Relaxed point defects in GaInSe2 (P63mc)

Each is one defect in a periodic cell, named by the atoms that it adds and removes. Nearby atoms may have rearranged, and its site needn't be the most stable one. Unless it was free, the lattice is the bulk crystal's, which may come from another functional.

One Se vacancy (Ga14In14Se27, charge -2), relaxed in r2SCAN+rVV10:
55
Lattice="7.7519 6.7133 0 -1.938 10.07 0 0 0 16.5829" pbc="T T T"
Se 0.012 4.441 1.701
Se 3.9 4.458 1.677
Se 1.967 7.805 1.676
Se 5.854 7.822 1.698
Se 0.008 11.176 1.702
Se 3.885 11.164 1.679
Se 5.832 14.531 1.697
Ga 0.013 2.218 2.848
Ga 1.953 5.568 2.799
Ga 5.824 5.576 2.802
Ga 0.02 8.923 2.799
Ga 3.886 8.928 2.793
Ga 1.947 12.296 2.802
Ga 5.81 12.282 2.798
In 1.965 5.59 5.426
In 5.831 5.59 5.427
In 0.027 8.945 5.424
In 3.898 8.948 5.418
In 1.965 12.302 5.431
In 5.832 12.298 5.424
In 0.023 2.233 5.468
Se 0.028 4.487 6.792
Se 3.904 4.469 6.79
Se 1.968 7.83 6.783
Se 5.827 7.823 6.795
Se 0.039 11.176 6.795
Se 3.906 11.176 6.787
Se 5.842 14.539 6.775
Se 0.058 2.307 9.968
Se 2.008 5.636 9.957
Se 0.012 8.938 10.01
Se 2.033 12.381 9.952
Se 5.778 12.353 10.035
Se 5.858 5.674 10.056
Se 3.889 8.987 10.105
Ga 3.924 4.52 11.106
Ga 1.946 7.822 11.127
Ga 0.038 4.558 11.18
Ga 5.948 7.921 11.229
Ga 3.873 11.24 11.184
Ga 0.092 11.253 11.181
Ga 5.841 14.581 11.163
In 3.847 4.505 13.741
In 1.895 7.684 13.747
In -0.354 4.162 13.796
In 6.378 8.175 13.808
In -0.44 11.13 13.817
In 3.703 11.125 13.819
In 5.771 14.572 13.799
Se 1.726 5.389 15.019
Se 3.924 8.803 14.996
Se 1.692 12.306 15.041
Se 5.772 5.748 15.053
Se 5.622 12.349 15.147
Se 0.038 8.842 15.159

One Se vacancy (Ga14In14Se27, charge +1, atomic moments summing to 0.6 μB), relaxed in r2SCAN+rVV10:
55
Lattice="7.7519 6.7133 0 -1.938 10.07 0 0 0 16.5829" pbc="T T T"
Se 1.978 7.826 1.75
Se 3.906 11.184 1.748
Se 0.036 4.45 1.77
Se 3.915 4.47 1.753
Se 5.862 7.833 1.761
Se 0.024 11.184 1.759
Se 5.851 14.534 1.754
Ga 0.027 2.224 2.898
Ga 1.967 5.59 2.863
Ga 5.844 5.592 2.862
Ga 0.027 8.941 2.862
Ga 3.902 8.951 2.864
Ga 1.959 12.304 2.864
Ga 5.834 12.296 2.865
In 0.032 2.23 5.508
In 1.973 5.593 5.485
In 5.845 5.585 5.485
In 0.034 8.936 5.484
In 3.899 8.948 5.489
In 1.972 12.304 5.487
In 5.838 12.299 5.489
Se 0.038 4.479 6.838
Se 3.91 4.472 6.842
Se 1.974 7.823 6.849
Se 5.84 7.821 6.839
Se 0.045 11.173 6.839
Se 5.851 14.538 6.84
Se 3.908 11.182 6.851
Se -0.032 2.246 9.845
Se 1.897 5.603 10
Se 5.807 5.59 9.991
Se 3.826 8.95 10.013
Se -0.042 8.958 10.002
Se 1.902 12.337 10.021
Se 5.754 12.295 9.996
Ga -0.039 4.433 11.019
Ga 5.835 7.854 11.007
Ga -0.072 11.227 11.018
Ga 3.864 4.514 11.111
Ga 1.895 7.831 11.113
Ga 3.832 11.184 11.137
Ga 5.8 14.522 11.114
In -0.069 4.159 13.672
In 3.889 4.589 13.73
In 1.88 7.818 13.732
In 6.055 7.985 13.658
In -0.253 11.359 13.687
In 5.843 14.468 13.734
In 3.771 11.164 13.757
Se 1.779 5.496 15.007
Se 5.898 5.712 15.018
Se 3.95 8.859 15.01
Se -0.05 9.077 15.032
Se 5.826 12.177 15.05
Se 1.801 12.379 15.025

One Ga vacancy (Ga13In14Se28, charge -3), relaxed in r2SCAN+rVV10:
55
Lattice="7.7519 6.7133 0 -1.938 10.07 0 0 0 16.5829" pbc="T T T"
Se 3.893 4.409 1.804
Se 0.053 4.498 1.823
Se 1.969 7.819 1.782
Se 5.816 7.795 1.815
Se 0.131 11.138 1.75
Se 3.995 11.177 1.815
Se 5.837 14.594 1.82
Ga 1.923 5.578 2.865
Ga 5.779 5.641 2.868
Ga 3.938 8.885 2.859
Ga 0.058 9.012 2.869
Ga 1.963 12.215 2.864
Ga 5.941 12.321 2.87
In 0.052 2.192 4.637
In 1.941 5.568 5.497
In 5.834 5.622 5.49
In 3.932 8.906 5.488
In 0.05 8.999 5.506
In 1.946 12.266 5.491
In 5.898 12.283 5.492
Se 0.048 4.321 6.733
Se 5.951 7.888 6.74
Se -0.025 11.237 6.802
Se 3.926 11.172 6.84
Se 5.856 14.539 6.843
Se 3.92 4.457 6.854
Se 1.978 7.814 6.874
Se -0.05 2.254 9.991
Se 1.882 5.602 9.995
Se 5.772 5.624 9.991
Se -0.048 8.983 9.996
Se 3.832 8.96 10.007
Se 1.888 12.322 9.996
Se 5.767 12.32 10.009
Ga -0.035 4.485 11.118
Ga 3.846 4.493 11.111
Ga 1.893 7.842 11.111
Ga 5.783 7.848 11.118
Ga -0.041 11.214 11.113
Ga 3.833 11.2 11.115
Ga 5.781 14.567 11.117
In -0.041 4.486 13.746
In 3.838 4.498 13.741
In 1.895 7.841 13.739
In 5.779 7.851 13.746
In -0.043 11.21 13.741
In 3.828 11.211 13.738
In 5.77 14.563 13.746
Se -0.044 2.253 15.115
Se 1.887 5.607 15.111
Se 5.768 5.616 15.113
Se -0.042 8.972 15.101
Se 3.829 8.969 15.094
Se 1.889 12.326 15.104
Se 5.765 12.32 15.103

One Ga vacancy (Ga13In14Se28, charge -2, atomic moments summing to 0.7 μB), relaxed in r2SCAN+rVV10:
55
Lattice="7.7519 6.7133 0 -1.938 10.07 0 0 0 16.5829" pbc="T T T"
Se 1.991 7.814 1.684
Se 3.975 11.161 1.75
Se 3.919 4.436 1.756
Se 5.858 14.564 1.759
Se 0.024 11.191 2.036
Se 0.07 4.406 2.065
Se 5.909 7.853 2.06
Ga 2 5.634 2.876
Ga 5.817 5.562 2.892
Ga 0.088 8.904 2.87
Ga 3.871 8.917 2.87
Ga 2.039 12.262 2.875
Ga 5.867 12.343 2.887
In 0.046 2.224 4.348
In 5.862 5.549 5.503
In 2.026 5.631 5.496
In 0.071 8.884 5.494
In 3.862 8.937 5.485
In 2.028 12.309 5.488
In 5.83 12.313 5.5
Se 0.071 4.236 6.451
Se 6.045 7.952 6.459
Se -0.128 11.276 6.465
Se 3.933 4.465 6.903
Se 3.92 11.157 6.898
Se 5.876 14.529 6.906
Se 1.99 7.819 6.952
Se -0.055 2.253 9.986
Se 1.865 5.603 10.012
Se 5.759 5.625 10.012
Se -0.055 8.993 10.015
Se 3.831 8.965 10.025
Se 1.874 12.32 10.009
Se 5.761 12.317 10.026
Ga -0.045 4.475 11.136
Ga 3.825 4.492 11.124
Ga 1.887 7.846 11.122
Ga 5.784 7.854 11.132
Ga -0.055 11.223 11.135
Ga 3.823 11.206 11.132
Ga 5.771 14.568 11.125
In 1.886 7.84 13.747
In -0.053 4.474 13.761
In 3.823 4.493 13.755
In 5.783 7.854 13.756
In -0.061 11.218 13.76
In 3.822 11.21 13.755
In 5.764 14.565 13.753
Se -0.054 2.254 15.149
Se 1.874 5.606 15.115
Se 5.758 5.616 15.114
Se -0.05 8.974 15.106
Se 3.826 8.963 15.097
Se 1.88 12.323 15.118
Se 5.76 12.325 15.111

One In vacancy (Ga14In13Se28, charge -1), relaxed in r2SCAN+rVV10:
55
Lattice="7.7519 6.7133 0 -1.938 10.07 0 0 0 16.5829" pbc="T T T"
Se 0.052 4.669 1.647
Se 4.009 4.605 1.732
Se 1.991 8.056 1.702
Se 3.853 11.262 1.734
Se 5.852 14.759 1.702
Se 5.956 8.069 2.118
Se -0.056 11.429 2.087
Ga 2.031 5.8 2.719
Ga 5.792 12.494 2.717
Ga 5.888 5.678 3.011
Ga 0.02 9.031 2.972
Ga 3.84 9.096 3.032
Ga 2.039 12.472 2.981
Ga 0.04 2.702 3.126
In 2.009 5.44 5.288
In 5.843 12.132 5.286
Se 0.065 3.571 5.45
In 5.896 5.545 5.64
In 3.923 8.739 5.649
In 0.033 8.935 5.589
In 1.98 12.192 5.595
Se 1.875 7.547 6.844
Se 5.957 7.778 6.839
Se 0.015 11.142 6.81
Se 4.019 11.079 6.844
Se 5.917 14.271 6.821
Se 3.855 4.408 6.854
Se -0.052 2.246 9.974
Se 1.869 5.568 10.023
Se 5.765 5.577 9.982
Se -0.066 8.936 9.983
Se 3.809 8.934 9.983
Se 1.892 12.302 9.994
Se 5.774 12.283 10.022
Ga 3.842 4.464 11.11
Ga 1.882 7.823 11.102
Ga 5.773 7.823 11.072
Ga -0.049 11.18 11.08
Ga 3.829 11.166 11.107
Ga 5.767 14.534 11.109
Ga -0.044 4.448 11.152
In 3.836 4.469 13.731
In 1.898 7.838 13.724
In 5.774 7.832 13.696
In -0.051 11.194 13.705
In 3.821 11.186 13.729
In 5.768 14.551 13.729
In -0.05 4.464 13.769
Se -0.054 2.213 15.096
Se 1.899 5.603 15.089
Se 5.763 5.609 15.079
Se 3.843 8.945 15.078
Se -0.044 8.962 15.077
Se 1.875 12.3 15.09
Se 5.747 12.315 15.094

One interstitial Se atom (Ga14In14Se29, charge -2), loosely relaxed in r2SCAN+rVV10:
57
Lattice="7.7519 6.7133 0 -1.938 10.07 0 0 0 16.5829" pbc="T T T"
Se 0.074 4.387 1.642
Se 5.892 14.45 1.637
Se 3.95 4.388 1.71
Se 2.017 7.771 1.66
Se 5.885 7.761 1.652
Se 0.039 11.099 1.673
Se 3.968 11.1 1.655
Ga 0.043 2.166 2.782
Ga 1.977 5.535 2.771
Ga 5.909 5.526 2.769
Ga 0.051 8.86 2.768
Ga 3.948 8.876 2.781
Ga 2 12.183 2.772
Ga 5.891 12.221 2.766
In 0.049 2.174 5.386
In 2.003 5.524 5.385
In 5.89 5.517 5.388
In 0.045 8.861 5.376
In 3.957 8.881 5.387
In 2.008 12.219 5.39
In 5.897 12.228 5.371
Se 0.077 4.409 6.741
Se 3.947 4.399 6.721
Se 2.009 7.772 6.715
Se 5.886 7.753 6.744
Se 0.05 11.105 6.701
Se 3.97 11.117 6.725
Se 5.878 14.451 6.739
Se 1.876 11.875 9.541
Se 5.718 5.713 9.847
Se 1.79 5.793 9.782
Se -0.367 8.985 9.782
Se 0.086 2.386 9.902
Se 3.88 8.899 9.888
Se 5.679 12.292 10
Ga 1.68 8.015 10.831
Ga 5.91 7.9 10.918
Ga 3.674 11.128 10.932
Ga 0.049 11.167 10.92
Ga 0.039 4.611 10.992
Ga 5.565 14.573 10.99
Ga 3.72 5.864 11.546
Se 3.719 3.585 12.293
In 2.088 7.663 13.42
In 5.766 7.751 13.528
In 0.048 4.478 13.609
In 0.075 11.127 13.561
In 3.695 11.165 13.556
In 5.726 14.52 13.593
In 3.823 4.299 14.698
Se 0.018 8.81 14.843
Se 0.032 2.198 14.877
Se 3.868 8.879 14.918
Se 5.706 12.232 14.87
Se 1.736 5.71 15.234
Se 5.947 5.681 15.199
Se 1.901 11.881 15.413

One interstitial Se atom (Ga14In14Se29, charge -1, atomic moments summing to 0.6 μB), loosely relaxed in r2SCAN+rVV10:
57
Lattice="7.7519 6.7133 0 -1.938 10.07 0 0 0 16.5829" pbc="T T T"
Se 0.053 4.398 1.641
Se 5.878 7.769 1.643
Se 5.884 14.465 1.627
Se 3.937 4.397 1.701
Se 2.008 7.778 1.655
Se 0.03 11.109 1.668
Se 3.954 11.115 1.659
Ga 0.034 2.175 2.774
Ga 1.961 5.54 2.763
Ga 5.901 5.535 2.759
Ga 0.043 8.87 2.762
Ga 3.941 8.884 2.771
Ga 1.985 12.194 2.776
Ga 5.874 12.242 2.767
In 0.043 2.183 5.374
In 1.989 5.539 5.374
In 5.881 5.532 5.376
In 0.036 8.88 5.369
In 3.942 8.898 5.373
In 1.995 12.226 5.392
In 5.878 12.241 5.372
Se 0.063 4.415 6.73
Se 3.936 4.413 6.706
Se 1.997 7.787 6.705
Se 5.872 7.773 6.726
Se 0.036 11.118 6.707
Se 3.956 11.126 6.726
Se 5.87 14.469 6.733
Se 1.892 11.939 9.558
Se 1.771 5.746 9.684
Se 5.844 5.685 9.76
Se 0.062 2.317 9.945
Se -0.194 8.925 9.902
Se 3.879 8.907 9.892
Se 5.723 12.268 9.971
Ga 1.834 7.887 10.902
Ga 5.872 7.854 10.945
Ga 0.097 11.179 10.94
Ga 3.69 11.17 10.931
Ga 0.044 4.562 10.998
Ga 5.653 14.527 11
Ga 3.778 5.606 11.155
Se 3.601 3.648 12.388
In 1.952 7.719 13.535
In 0.065 4.492 13.61
In 5.791 7.756 13.559
In 0.075 11.155 13.574
In 3.72 11.174 13.558
In 5.691 14.495 13.604
In 3.816 4.349 14.816
Se 0.025 2.212 14.876
Se -0.048 8.851 14.872
Se 3.858 8.873 14.9
Se 5.717 12.223 14.887
Se 5.961 5.693 15.218
Se 1.7 5.73 15.282
Se 1.915 11.899 15.399

One interstitial Ga atom (Ga15In14Se28, charge +3), relaxed in r2SCAN+rVV10:
57
Lattice="7.7519 6.7133 0 -1.938 10.07 0 0 0 16.5829" pbc="T T T"
Se 3.905 4.535 1.605
Se -0.028 11.129 1.614
Se 3.969 11.137 1.605
Se 0.025 4.463 1.715
Se 1.976 7.806 1.732
Se 5.841 7.814 1.733
Se 5.85 14.538 1.717
Ga 1.964 12.297 2.428
Ga 0.031 2.221 2.781
Ga 1.961 5.557 2.798
Ga 5.829 5.568 2.787
Ga 0.034 8.942 2.799
Ga 3.892 8.954 2.797
Ga 5.818 12.298 2.789
In 1.971 12.303 5.003
In -0.075 2.308 5.41
In 1.849 5.538 5.442
In 5.948 5.616 5.42
In 3.873 8.823 5.432
In 0.109 8.868 5.439
In 5.852 12.4 5.432
Se 3.918 4.357 6.734
Se 3.802 11.217 6.734
Se 0.123 11.26 6.706
Se 5.846 7.813 6.836
Se -0.056 4.463 6.859
Se 1.987 7.749 6.862
Se 5.888 14.587 6.853
Ga 1.956 12.301 8.003
Se -0.034 2.249 10.003
Se 1.919 5.628 10.011
Se 5.793 5.603 9.996
Se -0.056 8.954 10.007
Se 3.849 8.951 10
Se 5.809 12.299 10.013
Se 1.915 12.313 10.378
Ga 5.798 7.835 11.133
Ga 1.906 7.87 11.15
Ga 0.016 4.484 11.154
Ga 3.863 4.716 11.232
Ga -0.218 11.082 11.231
Ga 4.06 11.073 11.233
Ga 5.777 14.527 11.15
In -0.017 4.483 13.774
In 3.86 4.528 13.847
In 1.908 7.841 13.769
In 5.793 7.84 13.764
In -0.066 11.172 13.844
In 3.897 11.164 13.843
In 5.793 14.536 13.771
Se -0.055 2.262 15.141
Se 1.888 5.614 15.14
Se 5.826 5.617 15.137
Se -0.03 8.928 15.14
Se 3.845 8.92 15.137
Se 1.914 12.31 15.081
Se 5.811 12.321 15.146

One interstitial In atom (Ga14In15Se28, charge +3), relaxed in r2SCAN+rVV10:
57
Lattice="7.7519 6.7133 0 -1.938 10.07 0 0 0 16.5829" pbc="T T T"
In -1.933 10.066 0.05
Se 0.061 4.428 1.718
Se 3.935 4.515 1.738
Se 1.916 7.834 1.717
Se 3.909 11.184 1.681
Se 5.909 7.804 1.919
Se -0.026 11.144 1.882
Se 5.844 14.622 1.904
Ga 3.785 8.989 2.85
Ga 5.863 12.191 2.835
Ga 2.041 12.369 2.842
Ga 1.956 5.598 2.868
Ga 0.047 2.315 3.039
Ga 5.772 5.566 3.045
Ga 0.094 8.912 3.039
In 1.964 5.598 5.483
In 3.906 8.928 5.48
In 1.937 12.298 5.473
In 5.863 12.32 5.465
In 0.039 2.264 5.629
In 5.819 5.583 5.636
In 0.056 8.933 5.632
Se 3.915 11.195 6.76
Se 3.855 4.432 6.862
Se 0.03 4.535 6.869
Se 2.027 7.802 6.881
Se 5.824 7.855 6.884
Se 0.058 11.196 6.898
Se 5.846 14.504 6.882
Se -0.033 2.26 9.936
Se 5.759 5.597 9.929
Se -0.033 8.941 9.938
Se 3.816 8.979 9.937
Se 1.941 12.329 9.945
Se 5.778 12.273 9.947
Se 1.898 5.595 10.004
Ga 5.772 7.848 10.973
Ga 1.911 7.854 11.045
Ga -0.005 11.2 10.963
Ga 5.773 14.525 10.973
Ga -0.036 4.464 11.064
Ga 3.865 4.478 11.055
Ga 3.855 11.188 11.091
In 0.049 11.218 13.547
In 5.719 7.876 13.564
In 5.754 14.461 13.563
In 3.759 4.396 13.688
In -0.046 4.612 13.695
In 2.046 7.785 13.674
In 3.851 11.183 13.713
Se -0.023 2.186 14.938
Se -0.069 8.96 14.916
Se 5.818 5.627 14.971
Se 1.914 5.6 15.106
Se 3.881 8.948 15.099
Se 1.885 12.274 15.088
Se 5.762 12.339 15.101

One interstitial In atom (Ga14In15Se28, charge +1), relaxed in r2SCAN+rVV10:
57
Lattice="7.7519 6.7133 0 -1.938 10.07 0 0 0 16.5829" pbc="T T T"
Se 0.038 4.484 1.589
Se 3.944 4.477 1.614
Se 1.983 7.823 1.627
Se 5.853 7.814 1.607
Se 0.025 11.198 1.648
Se 3.932 11.187 1.642
Se 5.842 14.565 1.608
Ga -0.006 2.263 2.699
Ga 1.978 5.57 2.687
Ga 0.025 8.942 2.7
Ga 3.922 8.938 2.708
Ga 1.977 12.317 2.704
Ga 5.867 12.335 2.701
Ga 5.849 5.601 2.757
In -0.115 2.296 5.298
In 1.997 5.451 5.292
In -0.014 8.903 5.293
In 3.944 8.901 5.304
In 1.996 12.345 5.294
In 5.958 12.369 5.305
In 5.858 5.585 5.385
Se 1.972 7.745 6.599
Se -0.032 11.219 6.55
Se 3.98 11.196 6.6
Se 3.928 4.444 6.746
Se 0.053 4.473 6.735
Se 5.83 7.822 6.759
Se 5.862 14.542 6.756
In 1.915 10.093 8.354
Se 5.767 12.375 10.049
Se -0.008 2.315 10.056
Se 1.885 5.706 10.065
Se 5.775 5.671 10.063
Se -0.102 9.014 10.223
Se 3.898 8.998 10.222
Se 1.912 12.448 10.189
Ga -0.034 4.561 11.174
Ga 3.834 4.662 11.234
Ga 5.902 7.864 11.242
Ga 5.675 14.559 11.248
Ga 1.899 7.87 11.28
Ga -0.056 11.31 11.262
Ga 3.899 11.297 11.262
In -0.035 4.543 13.792
In 3.842 4.575 13.842
In 5.823 7.878 13.845
In 5.74 14.583 13.849
In 1.9 7.883 13.873
In -0.038 11.281 13.856
In 3.86 11.269 13.856
Se -0.035 2.334 15.187
Se 1.879 5.642 15.188
Se 5.771 5.663 15.209
Se -0.061 9.022 15.151
Se 3.858 9.011 15.152
Se 1.911 12.391 15.169
Se 5.801 12.357 15.194

One interstitial In atom (Ga14In15Se28, charge +2, atomic moments summing to 0.7 μB), relaxed in r2SCAN+rVV10:
57
Lattice="7.7519 6.7133 0 -1.938 10.07 0 0 0 16.5829" pbc="T T T"
Se 0.045 4.478 1.647
Se 3.937 4.498 1.626
Se 1.987 7.817 1.629
Se 5.869 7.813 1.615
Se 0.031 11.197 1.635
Se 3.938 11.192 1.626
Se 5.829 14.549 1.62
Ga 0.017 2.236 2.718
Ga 1.984 5.589 2.722
Ga 0.022 8.939 2.674
Ga 3.927 8.945 2.685
Ga 1.982 12.323 2.675
Ga 5.85 12.323 2.721
Ga 5.85 5.606 2.773
In -0.102 2.292 5.335
In 1.994 5.464 5.343
In -0.022 8.909 5.266
In 3.96 8.904 5.283
In 2.002 12.37 5.268
In 5.945 12.374 5.345
In 5.854 5.595 5.4
Se 1.971 7.819 6.627
Se 0.027 11.199 6.579
Se 3.926 11.177 6.635
Se 3.929 4.445 6.768
Se 0.044 4.474 6.768
Se 5.826 7.833 6.778
Se 5.872 14.559 6.768
In 1.925 10.095 8.338
Se -0.002 2.313 10.029
Se 1.884 5.699 10.039
Se 5.776 5.671 10.018
Se 5.762 12.359 10.04
Se -0.047 9.035 10.194
Se 3.834 9.02 10.222
Se 1.907 12.377 10.185
Ga -0.027 4.552 11.169
Ga 3.836 4.654 11.187
Ga 5.898 7.865 11.194
Ga 5.687 14.559 11.196
Ga 1.887 7.839 11.3
Ga -0.078 11.306 11.283
Ga 3.906 11.297 11.292
In -0.037 4.541 13.788
In 3.833 4.55 13.809
In 5.798 7.899 13.815
In 5.774 14.601 13.816
In 1.895 7.879 13.895
In -0.047 11.272 13.881
In 3.859 11.267 13.887
Se 5.771 5.659 15.14
Se -0.06 2.329 15.178
Se 1.889 5.624 15.176
Se -0.062 9.017 15.173
Se 3.856 9.005 15.164
Se 1.904 12.398 15.173
Se 5.808 12.383 15.177

Se in place of one Ga atom (Ga13In14Se29, charge +1), relaxed in r2SCAN+rVV10:
56
Lattice="7.7519 6.7133 0 -1.938 10.07 0 0 0 16.5829" pbc="T T T"
Se 3.901 4.425 1.671
Se 0.069 4.775 1.729
Se 1.924 7.764 1.669
Se 3.971 11.196 1.678
Se 5.8 14.587 1.683
Se 5.576 7.746 1.75
Se 0.304 11.03 1.773
Se -0.005 2.234 2.436
Ga 5.779 5.487 2.861
Ga 2.087 5.621 2.896
Ga 0.028 8.803 2.863
Ga 3.743 9.012 2.851
Ga 2.106 12.323 2.872
Ga 5.784 12.398 2.868
In 0.014 2.249 5.251
In 3.787 9.005 5.448
In 5.826 5.516 5.465
In 2.056 5.631 5.491
In 0.02 8.829 5.456
In 5.775 12.345 5.472
In 2.044 12.361 5.469
Se 0.04 4.432 6.63
Se 5.852 7.871 6.594
Se -0.009 11.196 6.578
Se 3.915 4.472 6.902
Se 1.961 7.828 6.89
Se 3.905 11.182 6.873
Se 5.831 14.545 6.874
Se -0.03 2.239 10.017
Se 1.9 5.594 10.041
Se 5.784 5.608 10.038
Se -0.032 8.964 10.044
Se 3.85 8.95 10.048
Se 1.903 12.307 10.04
Se 5.788 12.313 10.042
Ga -0.023 4.465 11.149
Ga 3.856 4.478 11.143
Ga 1.915 7.833 11.149
Ga 3.858 11.192 11.148
Ga 5.791 14.554 11.149
Ga 5.806 7.84 11.154
Ga -0.03 11.2 11.154
In -0.028 4.469 13.762
In 3.855 4.476 13.753
In 1.911 7.834 13.761
In 5.793 7.839 13.768
In -0.026 11.195 13.767
In 3.85 11.19 13.758
In 5.794 14.547 13.76
Se -0.028 2.239 15.14
Se 1.91 5.592 15.106
Se 5.785 5.596 15.111
Se -0.028 8.956 15.116
Se 3.843 8.954 15.115
Se 1.912 12.311 15.113
Se 5.783 12.308 15.113

Se in place of one In atom (Ga14In13Se29, charge +3), loosely relaxed in r2SCAN+rVV10:
56
Lattice="7.7519 6.7133 0 -1.938 10.07 0 0 0 16.5829" pbc="T T T"
Ga 0.038 2.215 1.15
Se 0.048 4.61 1.59
Se 5.73 7.712 1.581
Se 0.185 11.071 1.574
Se 3.953 4.466 1.723
Se 3.917 11.175 1.723
Se 5.88 14.483 1.731
Se 1.997 7.795 1.773
Ga 2.001 5.537 2.811
Ga 5.916 5.565 2.807
Ga 0.023 8.92 2.813
Ga 3.935 8.95 2.797
Ga 5.84 12.233 2.828
Ga 1.953 12.318 2.79
In 2.027 5.548 5.435
In 5.945 5.528 5.438
In 0.05 8.899 5.435
In 3.914 8.941 5.418
In 1.981 12.356 5.416
In 5.791 12.234 5.456
Se 0.041 2.213 5.739
Se 3.981 4.502 6.846
Se 2.008 7.79 6.829
Se 3.836 11.136 6.842
Se 0.047 4.294 6.921
Se 6.01 7.876 6.916
Se -0.039 11.248 6.894
Se 5.922 14.458 6.858
Se 5.751 5.652 10.042
Se 1.867 12.34 10.049
Se -0.057 2.273 10.106
Se 1.853 5.628 10.051
Se -0.056 9.008 10.054
Se 3.835 8.97 10.06
Se 5.763 12.33 10.052
Ga 3.818 4.516 11.143
Ga 5.761 14.58 11.14
Ga -0.054 4.513 11.194
Ga 1.888 7.87 11.156
Ga 5.771 7.862 11.198
Ga -0.044 11.228 11.191
Ga 3.82 11.219 11.151
In 3.818 4.496 13.756
In -0.042 4.6 13.826
In 5.69 7.827 13.829
In 1.892 7.866 13.777
In 0.024 11.171 13.817
In 3.839 11.225 13.766
In 5.755 14.577 13.753
Se 5.758 5.592 15.135
Se -0.067 8.945 15.145
Se 1.906 12.352 15.143
Se -0.042 2.27 15.186
Se 1.921 5.639 15.154
Se 3.797 9.01 15.157
Se 5.74 12.354 15.15

Se in place of one In atom (Ga14In13Se29, charge +1), relaxed in r2SCAN+rVV10:
56
Lattice="7.7519 6.7133 0 -1.938 10.07 0 0 0 16.5829" pbc="T T T"
Se 3.913 4.48 1.634
Se 1.945 7.822 1.638
Se 3.891 11.188 1.65
Se 5.832 14.535 1.654
Se 0.021 4.436 1.834
Se 5.85 7.858 1.846
Se -0.014 11.203 1.867
Ga 5.83 5.547 2.793
Ga 2.004 5.611 2.779
Ga 0.007 8.881 2.808
Ga 3.811 8.981 2.789
Ga 2.002 12.349 2.794
Ga 5.78 12.328 2.804
Ga -0.004 2.244 2.984
In 5.838 5.516 5.396
In 2.071 5.594 5.377
In 0.021 8.829 5.409
In 3.741 9.018 5.387
In 5.773 12.344 5.414
In 2.059 12.369 5.398
Se -0.004 2.253 5.74
Se 5.718 7.842 6.684
Se 0.185 11.111 6.711
Se 3.926 4.478 6.845
Se 0.054 4.639 6.768
Se 1.944 7.765 6.834
Se 3.914 11.178 6.831
Se 5.819 14.562 6.832
Se -0.018 2.238 10
Se 1.913 5.59 10.018
Se 5.79 5.603 10.015
Se 3.86 8.947 10.012
Se -0.014 8.958 10.008
Se 1.918 12.309 10.016
Se 5.795 12.315 10.013
Ga -0.016 4.472 11.128
Ga 3.864 4.475 11.131
Ga 1.931 7.83 11.126
Ga 5.811 7.837 11.131
Ga -0.011 11.19 11.128
Ga 3.868 11.187 11.123
Ga 5.808 14.557 11.122
In -0.02 4.468 13.74
In 3.857 4.479 13.745
In 1.92 7.833 13.741
In 5.805 7.839 13.743
In -0.026 11.197 13.741
In 3.859 11.192 13.737
In 5.796 14.549 13.737
Se -0.023 2.241 15.111
Se 1.909 5.594 15.094
Se 5.793 5.6 15.093
Se -0.023 8.958 15.092
Se 3.857 8.953 15.091
Se 1.913 12.306 15.093
Se 5.794 12.31 15.091

Se in place of one In atom (Ga14In13Se29, charge +2, atomic moments summing to 0.6 μB), loosely relaxed in r2SCAN+rVV10:
56
Lattice="7.7519 6.7133 0 -1.938 10.07 0 0 0 16.5829" pbc="T T T"
Ga 0.039 2.219 1.204
Se 0.053 4.618 1.566
Se 5.725 7.725 1.569
Se 0.182 11.077 1.577
Se 3.953 4.467 1.691
Se 1.99 7.798 1.747
Se 3.924 11.182 1.701
Se 5.865 14.505 1.707
Ga 2.01 5.54 2.802
Ga 5.897 5.574 2.807
Ga 0.017 8.911 2.817
Ga 3.918 8.961 2.797
Ga 1.969 12.326 2.789
Ga 5.845 12.254 2.813
In 2.004 5.517 5.417
In 5.895 5.578 5.431
In 0.05 8.927 5.431
In 3.903 8.93 5.411
In 1.999 12.314 5.406
In 5.849 12.262 5.433
Se 0.016 2.221 6.001
Se 3.961 4.468 6.807
Se 1.983 7.761 6.786
Se 3.91 11.145 6.795
Se 5.882 14.51 6.806
Se 0.051 4.503 6.945
Se 5.807 7.817 6.933
Se 0.17 11.136 6.908
Se -0.058 2.269 10.09
Se 1.869 5.624 10.068
Se 5.758 5.639 10.061
Se -0.056 8.995 10.061
Se 3.829 8.971 10.066
Se 1.875 12.336 10.058
Se 5.76 12.326 10.062
Ga -0.049 4.504 11.186
Ga 3.829 4.505 11.154
Ga 1.89 7.866 11.164
Ga 5.772 7.863 11.191
Ga -0.047 11.223 11.179
Ga 3.82 11.214 11.16
Ga 5.769 14.572 11.151
In 3.826 4.491 13.76
In -0.043 4.578 13.819
In 5.704 7.826 13.824
In 1.892 7.861 13.778
In 0.013 11.172 13.808
In 3.835 11.219 13.77
In 5.757 14.571 13.757
Se 1.92 5.631 15.143
Se 5.762 5.592 15.136
Se -0.064 8.945 15.141
Se 1.901 12.345 15.142
Se 5.743 12.346 15.145
Se -0.04 2.262 15.193
Se 3.803 8.999 15.153
